Relaxed structures from a DFT study of the etch step (*O)Si(OH)3 + H2O(g) + NH3(g) → *OH + NH3(g) + Si(OH)4(g) (H2O breaking the last Si-O back bond, with NH3 as the proton's relay; once the site has reacted with 1 H2O) on α-quartz SiO2(0001) with 9.7 geminal silanols per nm²

They can include metastable forms, forms that only their symmetry keeps from distorting, and reference structures, such as a clean host or a free molecule. Many lattices were held, and may come from another functional. Learned potentials proposed many of the starting structures, and made any amorphous part.

A slab (35 H, 1 N, 86 O and 35 Si atoms), relaxed in r2SCAN+rVV10 with the first 56 atoms held:
157
Lattice="12.8783 0 0 -6.4392 11.153 0 0 0 27.5" pbc="T T F"
O 4.898 0.035 6
H 0.004 0.703 6.009
O 0.299 1.628 6
H 8.283 2.296 6.009
O 8.578 3.221 6
H 3.683 3.89 6.009
O 3.978 4.815 6
H -0.916 5.483 6.009
O -0.621 6.408 6
H 7.363 7.076 6.009
O 7.658 8.001 6
H 2.764 8.669 6.009
O 3.058 9.595 6
H -1.836 10.263 6.009
H 6.634 0.006 6.192
H 2.035 1.599 6.192
H 10.314 3.192 6.192
H 5.714 4.786 6.192
H 1.115 6.379 6.192
H -3.484 7.972 6.192
H 4.794 9.565 6.192
O 7.541 0.274 6.441
O 2.942 1.867 6.441
O -1.658 3.46 6.441
O 6.621 5.053 6.441
O 2.022 6.647 6.441
O -2.578 8.24 6.441
O 5.701 9.833 6.441
Si 4.106 0.968 7.098
Si -0.493 2.562 7.098
Si 7.786 4.155 7.098
Si 3.187 5.748 7.098
Si -1.413 7.341 7.098
Si 6.866 8.935 7.098
Si 2.267 10.528 7.098
O 9.677 0.513 7.697
O 5.077 2.107 7.697
O 0.478 3.7 7.697
O 8.757 5.293 7.697
O 4.157 6.887 7.697
O -0.442 8.48 7.697
O -5.042 10.073 7.697
O -0.869 1.538 8.291
O 7.41 3.131 8.291
O 2.81 4.724 8.291
O -1.789 6.317 8.291
O 6.49 7.911 8.291
O 1.891 9.504 8.291
O -2.709 11.097 8.291
Si 10.744 0.739 8.89
Si 6.144 2.333 8.89
Si 1.545 3.926 8.89
Si -3.054 5.519 8.89
Si 5.225 7.113 8.89
Si 0.625 8.706 8.89
Si -3.974 10.299 8.89
O 6.605 0.91 9.487
O 2.055 2.539 9.546
O 10.32 4.096 9.461
O 5.681 5.688 9.482
O 1.093 7.302 9.528
O -3.495 8.879 9.472
O 4.823 10.475 9.457
O 1.803 -0.001 10.09
O 10.022 1.558 10.073
O 5.476 3.163 10.104
O 0.838 4.779 10.076
O 9.154 6.366 10.1
O 4.499 7.933 10.068
O -0.069 9.549 10.091
Si 9.979 3.059 10.65
Si 4.462 9.435 10.639
Si 1.771 1.473 10.74
Si 5.409 4.658 10.695
Si 0.818 6.254 10.729
Si -3.764 7.87 10.707
Si -0.124 11.039 10.704
O 8.505 3.323 11.247
O 2.977 9.72 11.199
O 0.282 1.706 11.335
O 4.878 0.11 11.403
O 3.952 4.817 11.375
O 7.661 8.118 11.372
O -0.607 6.486 11.46
O 7.439 0.132 11.846
O -1.812 3.242 11.826
O 6.539 4.945 11.818
O -2.603 8.125 11.805
O 5.515 9.595 11.838
O 2.868 1.667 11.928
O 1.97 6.443 11.857
Si -0.472 2.606 12.436
Si 7.871 4.259 12.4
Si 2.354 10.611 12.389
Si 3.247 5.716 12.516
Si -1.335 7.457 12.538
Si 6.895 9.04 12.47
Si 4.196 0.998 12.574
O 9.854 0.571 12.881
O 0.508 3.798 12.904
O 8.966 5.338 12.892
O -5.044 10.267 12.884
O 5.247 2.13 13.087
O 4.325 6.78 13.057
O -0.264 8.532 13.098
O 7.492 3.395 13.704
O 2.053 9.682 13.672
O -0.831 1.733 13.763
O 2.765 4.823 13.793
O 6.489 8.154 13.775
H -5.043 10.544 13.824
O 3.863 0.094 13.873
O -1.869 6.672 13.852
Si 10.729 0.889 14.209
Si 1.378 4.119 14.221
Si -3.047 5.631 14.236
Si 6.31 2.458 14.274
Si 5.283 7.214 14.284
Si 0.804 8.854 14.279
O -2.192 4.388 14.835
O 7.115 1.205 14.9
O 1.523 7.564 14.947
H 1.109 2.019 14.984
O 1.751 2.744 15.019
O 6.069 5.996 15.018
H 4.45 9.858 14.99
O 4.855 10.747 14.984
H 6.807 0.285 15.107
H 10.274 3.524 15.064
H 1.049 6.718 15.123
H 8.891 1.657 15.208
O 9.851 1.857 15.191
H -0.432 4.94 15.192
O 0.531 5.128 15.183
H 5.704 5.11 15.235
H 7.856 6.145 15.193
H 3.392 7.853 15.294
O 4.347 8.073 15.324
Si 3.385 0.028 15.42
O 5.584 3.364 15.43
O 8.82 6.252 15.351
O 0.141 9.844 15.381
O -4.684 11.005 15.408
H -0.786 9.725 15.722
H 3.064 2.088 15.936
H 4.973 2.828 15.969
H -5.167 10.46 16.076
O 3.753 1.432 16.181
O -2.304 9.958 16.156
H -3.896 7.473 16.583
H -2.872 9.239 16.609
H 5.849 10.366 16.75
H 5.967 8.8 17.071
O -3.843 8.23 17.206
H -4.71 8.67 17.154
N 6.462 9.682 17.197
H 6.467 9.879 18.193

A slab (35 H, 1 N, 86 O and 35 Si atoms), relaxed in r2SCAN+rVV10 with the first 56 atoms held:
157
Lattice="12.8783 0 0 -6.4392 11.153 0 0 0 27.5" pbc="T T F"
O 4.898 0.035 6
H 0.004 0.703 6.009
O 0.299 1.628 6
H 8.283 2.296 6.009
O 8.578 3.221 6
H 3.683 3.89 6.009
O 3.978 4.815 6
H -0.916 5.483 6.009
O -0.621 6.408 6
H 7.363 7.076 6.009
O 7.658 8.001 6
H 2.764 8.669 6.009
O 3.058 9.595 6
H -1.836 10.263 6.009
H 6.634 0.006 6.192
H 2.035 1.599 6.192
H 10.314 3.192 6.192
H 5.714 4.786 6.192
H 1.115 6.379 6.192
H -3.484 7.972 6.192
H 4.794 9.565 6.192
O 7.541 0.274 6.441
O 2.942 1.867 6.441
O -1.658 3.46 6.441
O 6.621 5.053 6.441
O 2.022 6.647 6.441
O -2.578 8.24 6.441
O 5.701 9.833 6.441
Si 4.106 0.968 7.098
Si -0.493 2.562 7.098
Si 7.786 4.155 7.098
Si 3.187 5.748 7.098
Si -1.413 7.341 7.098
Si 6.866 8.935 7.098
Si 2.267 10.528 7.098
O 9.677 0.513 7.697
O 5.077 2.107 7.697
O 0.478 3.7 7.697
O 8.757 5.293 7.697
O 4.157 6.887 7.697
O -0.442 8.48 7.697
O -5.042 10.073 7.697
O -0.869 1.538 8.291
O 7.41 3.131 8.291
O 2.81 4.724 8.291
O -1.789 6.317 8.291
O 6.49 7.911 8.291
O 1.891 9.504 8.291
O -2.709 11.097 8.291
Si 10.744 0.739 8.89
Si 6.144 2.333 8.89
Si 1.545 3.926 8.89
Si -3.054 5.519 8.89
Si 5.225 7.113 8.89
Si 0.625 8.706 8.89
Si -3.974 10.299 8.89
O 6.623 0.91 9.472
O 2.057 2.533 9.53
O 10.324 4.097 9.461
O 5.675 5.688 9.491
O 1.087 7.296 9.518
O -3.506 8.874 9.475
O 4.811 10.474 9.462
O 10.03 1.561 10.075
O 5.469 3.157 10.105
O 0.832 4.773 10.075
O 9.157 6.358 10.104
O 4.512 7.939 10.075
O -0.063 9.552 10.092
O -4.622 11.147 10.104
Si 1.771 1.482 10.731
Si 9.99 3.062 10.656
Si 5.397 4.653 10.702
Si 0.8 6.251 10.721
Si -3.767 7.856 10.702
Si 4.464 9.439 10.653
Si -0.098 11.046 10.694
O 8.513 3.324 11.245
O 2.99 9.703 11.246
O 0.289 1.704 11.335
O 4.898 0.137 11.379
O 3.936 4.812 11.377
O -0.637 6.493 11.429
O 7.66 8.08 11.38
O 7.459 0.145 11.835
O -1.793 3.246 11.824
O 6.527 4.92 11.829
O -2.626 8.143 11.818
O 5.547 9.623 11.829
O 2.877 1.675 11.91
O 1.945 6.441 11.85
Si 7.868 4.241 12.409
Si 2.356 10.615 12.421
Si -0.463 2.599 12.451
Si 3.225 5.721 12.512
Si -1.351 7.446 12.533
Si 6.87 8.978 12.473
Si 4.202 1 12.554
O 9.863 0.562 12.912
O 0.534 3.774 12.924
O 8.948 5.329 12.902
O 4.3 6.795 13.036
H -4.122 10.124 12.988
O -5.086 10.216 12.97
O -0.282 8.528 13.075
O 5.221 2.095 13.167
O 7.495 3.348 13.694
O 2 9.709 13.705
O -0.82 1.721 13.764
O 2.751 4.853 13.804
O -1.878 6.651 13.834
O 6.454 8.105 13.763
O -2.666 11.146 13.762
Si 10.777 0.838 14.233
Si 6.328 2.432 14.317
Si 1.374 4.137 14.253
Si -3.076 5.642 14.256
Si 5.235 7.189 14.298
Si 0.752 8.861 14.288
H -5.242 10.856 14.66
O -2.222 4.386 14.843
O 7.119 1.17 14.933
O 4.987 10.679 14.899
O 6.018 5.963 15.009
O 1.478 7.581 14.958
H 6.775 0.264 15.148
H 1.247 2.025 15.142
O 1.8 2.826 15.11
H 10.258 3.528 15.1
H 1.006 6.733 15.137
H 4.527 9.838 15.083
H -0.465 4.956 15.186
H 5.665 5.079 15.249
O 0.494 5.158 15.17
H 7.854 6.131 15.218
Si 3.292 0.046 15.335
H 8.94 1.567 15.266
O 9.898 1.765 15.254
O 8.807 6.308 15.342
H 3.342 7.857 15.28
O 4.301 8.049 15.33
O 1.663 0.107 15.419
O 0.029 9.831 15.371
O 5.638 3.361 15.477
H -0.919 9.707 15.652
H 3.157 2.118 15.879
H 5.043 2.833 16.034
O -2.48 9.897 16.011
O 3.811 1.409 16.075
H 7.71 8.11 16.242
H 6.782 9.416 16.575
N 7.231 8.605 16.991
H -2.792 9.647 16.959
H 6.499 7.99 17.331
H -4.349 9.014 17.941
O -3.417 9.253 18.275
H -3.519 9.978 18.899

A slab (35 H, 1 N, 86 O and 35 Si atoms), relaxed in r2SCAN+rVV10 with the first 56 atoms held:
157
Lattice="12.8783 0 0 -6.4392 11.153 0 0 0 27.5" pbc="T T F"
O 4.898 0.035 6
H 0.004 0.703 6.009
O 0.299 1.628 6
H 8.283 2.296 6.009
O 8.578 3.221 6
H 3.683 3.89 6.009
O 3.978 4.815 6
H -0.916 5.483 6.009
O -0.621 6.408 6
H 7.363 7.076 6.009
O 7.658 8.001 6
H 2.764 8.669 6.009
O 3.058 9.595 6
H -1.836 10.263 6.009
H 6.634 0.006 6.192
H 2.035 1.599 6.192
H 10.314 3.192 6.192
H 5.714 4.786 6.192
H 1.115 6.379 6.192
H -3.484 7.972 6.192
H 4.794 9.565 6.192
O 7.541 0.274 6.441
O 2.942 1.867 6.441
O -1.658 3.46 6.441
O 6.621 5.053 6.441
O 2.022 6.647 6.441
O -2.578 8.24 6.441
O 5.701 9.833 6.441
Si 4.106 0.968 7.098
Si -0.493 2.562 7.098
Si 7.786 4.155 7.098
Si 3.187 5.748 7.098
Si -1.413 7.341 7.098
Si 6.866 8.935 7.098
Si 2.267 10.528 7.098
O 9.677 0.513 7.697
O 5.077 2.107 7.697
O 0.478 3.7 7.697
O 8.757 5.293 7.697
O 4.157 6.887 7.697
O -0.442 8.48 7.697
O -5.042 10.073 7.697
O -0.869 1.538 8.291
O 7.41 3.131 8.291
O 2.81 4.724 8.291
O -1.789 6.317 8.291
O 6.49 7.911 8.291
O 1.891 9.504 8.291
O -2.709 11.097 8.291
Si 10.744 0.739 8.89
Si 6.144 2.333 8.89
Si 1.545 3.926 8.89
Si -3.054 5.519 8.89
Si 5.225 7.113 8.89
Si 0.625 8.706 8.89
Si -3.974 10.299 8.89
O 6.627 0.912 9.474
O 2.055 2.53 9.523
O 10.325 4.099 9.463
O 5.682 5.69 9.491
O 1.085 7.297 9.52
O -3.502 8.877 9.481
O 4.804 10.472 9.467
O 10.034 1.562 10.077
O 5.468 3.157 10.104
O 0.838 4.772 10.08
O 9.156 6.359 10.104
O 4.507 7.936 10.074
O -0.066 9.551 10.091
O -4.627 11.147 10.103
Si 1.766 1.483 10.726
Si 9.992 3.062 10.656
Si 5.398 4.654 10.699
Si 0.804 6.251 10.723
Si -3.765 7.857 10.706
Si 4.454 9.435 10.654
Si -0.104 11.047 10.693
O 8.512 3.318 11.241
O 2.979 9.694 11.247
O 0.283 1.709 11.328
O 4.89 0.145 11.367
O 3.937 4.82 11.367
O -0.632 6.483 11.435
O 7.664 8.092 11.386
O 7.447 0.136 11.841
O -1.794 3.252 11.827
O 6.523 4.911 11.833
O -2.624 8.128 11.826
O 5.533 9.613 11.834
O 2.871 1.683 11.903
O 1.951 6.449 11.851
Si 7.857 4.218 12.411
Si 2.342 10.603 12.425
Si -0.463 2.6 12.45
Si 3.233 5.729 12.507
Si -1.351 7.43 12.541
Si 6.869 8.992 12.475
Si 4.185 0.991 12.552
O 9.85 0.554 12.909
O 0.54 3.765 12.933
O 8.936 5.304 12.917
O 4.313 6.798 13.033
O -5.116 10.248 12.965
H -4.147 10.194 12.999
O -0.285 8.507 13.094
O 5.2 2.074 13.191
O 7.484 3.31 13.684
O 1.991 9.701 13.713
O -2.707 11.118 13.731
O -0.828 1.716 13.757
O 2.766 4.856 13.796
O -1.881 6.62 13.836
O 6.468 8.115 13.77
Si 10.769 0.834 14.222
Si 6.316 2.408 14.33
Si 1.404 4.114 14.251
Si -3.055 5.584 14.251
Si 5.26 7.18 14.29
Si 0.749 8.848 14.304
H -5.254 10.844 14.69
O -2.189 4.335 14.823
O 4.982 10.676 14.892
O 7.111 1.152 14.954
O 6.059 5.955 14.984
O 1.491 7.568 14.965
H 1.324 1.995 15.144
O 1.871 2.799 15.076
H 10.287 3.479 15.089
H 1.027 6.717 15.146
H 4.521 9.835 15.063
H 6.762 0.25 15.177
H -0.432 4.915 15.195
O 0.527 5.118 15.192
H 5.704 5.079 15.249
H 7.868 6.126 15.219
H 8.933 1.558 15.263
O 9.893 1.753 15.253
H 3.364 7.829 15.291
O 4.324 8.019 15.343
Si -3.138 11.133 15.328
O 1.67 0.089 15.44
O 8.833 6.194 15.383
O 0.019 9.803 15.393
O 5.658 3.363 15.489
H -0.933 9.664 15.67
H 3.264 2.065 15.823
O 3.883 1.333 16.037
O -2.501 9.815 15.973
H 5.113 2.85 16.103
H -3.091 9.147 16.566
H -3.904 7.44 16.703
H 6.506 10.084 16.828
H 5.704 8.696 17.115
O -3.869 8.234 17.27
H -4.821 8.568 17.332
N 6.496 9.256 17.418
H 6.295 9.565 18.364
